Relaxed structures from a DFT study of gaseous ZnCl(OCH2CF3); name: chloro(2,2,2-trifluoroethoxo)zinc

They can include metastable forms and fragments. An ion may have rearranged or come apart. Learned potentials proposed many of the starting structures.

The neutral form of ZnCl(OCH2CF3) (2 C, 1 Cl, 3 F, 2 H, 1 O and 1 Zn atoms, singlet), relaxed in ωB97X-D3(BJ):
10
pbc="F F F"
Zn -0.83 -0.375 -1.874
Cl -1.711 -1.789 -3.125
F -1.131 0.106 1.581
C 0.066 -0.224 1.08
F 0.884 -0.505 2.098
F -0.124 -1.389 0.38
C 0.638 0.844 0.161
O -0.129 1.012 -0.984
H 0.666 1.776 0.738
H 1.672 0.545 -0.056

The cation of ZnCl(OCH2CF3) (2 C, 1 Cl, 3 F, 2 H, 1 O and 1 Zn atoms, charge +1, doublet), relaxed in ωB97X-D3(BJ):
10
pbc="F F F"
Zn 1.839 0.777 0.616
Cl 3.54 0.886 1.754
F -1.377 -1.832 -0.21
C -0.761 -0.763 0.225
F 0.542 -1.11 0.548
F -1.316 -0.313 1.339
C -0.683 0.342 -0.838
O 0.354 1.202 -0.636
H -1.624 0.907 -0.947
H -0.514 -0.095 -1.851

The anion of ZnCl(OCH2CF3) (2 C, 1 Cl, 3 F, 2 H, 1 O and 1 Zn atoms, charge -1, doublet), relaxed in ωB97X-D3(BJ):
10
pbc="F F F"
Zn -1.568 1.977 -1.155
Cl 0.088 3.465 -0.61
F -0.592 -0.773 1.787
C 0.153 -1.159 0.733
F 1.394 -1.441 1.224
F -0.357 -2.337 0.311
C 0.229 -0.111 -0.369
O -1.01 0.165 -0.885
H 0.742 0.755 0.08
H 0.921 -0.541 -1.116

The neutral form of Zn(OCH2CF3) (2 C, 3 F, 2 H, 1 O and 1 Zn atoms, doublet), relaxed in ωB97X-D3(BJ):
9
pbc="F F F"
Zn -0.218 -0.22 2.618
F 0.555 1.466 0.501
C -0.02 0.724 -0.488
F -1.291 1.141 -0.581
F 0.604 1.045 -1.632
C 0.095 -0.762 -0.186
O -0.48 -1.108 1.024
H -0.411 -1.284 -1.009
H 1.167 -1.002 -0.245

The cation of Zn(OCH2CF3) (2 C, 3 F, 2 H, 1 O and 1 Zn atoms, charge +1, singlet), relaxed in ωB97X-D3(BJ):
9
pbc="F F F"
Zn -0.1 0.087 2.245
F 0.448 1.378 0.746
C -0.054 0.682 -0.47
F -1.293 1.108 -0.56
F 0.678 1.146 -1.439
C 0.088 -0.815 -0.221
O -0.424 -1.196 1.039
H -0.489 -1.319 -1.003
H 1.146 -1.072 -0.337

The anion of Zn(OCH2CF3) (2 C, 3 F, 2 H, 1 O and 1 Zn atoms, charge -1, singlet), relaxed in ωB97X-D3(BJ):
9
pbc="F F F"
Zn 0.129 -1.268 2.891
F 0.494 1.753 0.156
C -0.023 0.799 -0.644
F -1.261 1.217 -0.991
F 0.716 0.829 -1.796
C -0.01 -0.592 -0.016
O -0.732 -0.659 1.13
H -0.383 -1.255 -0.825
H 1.071 -0.825 0.095
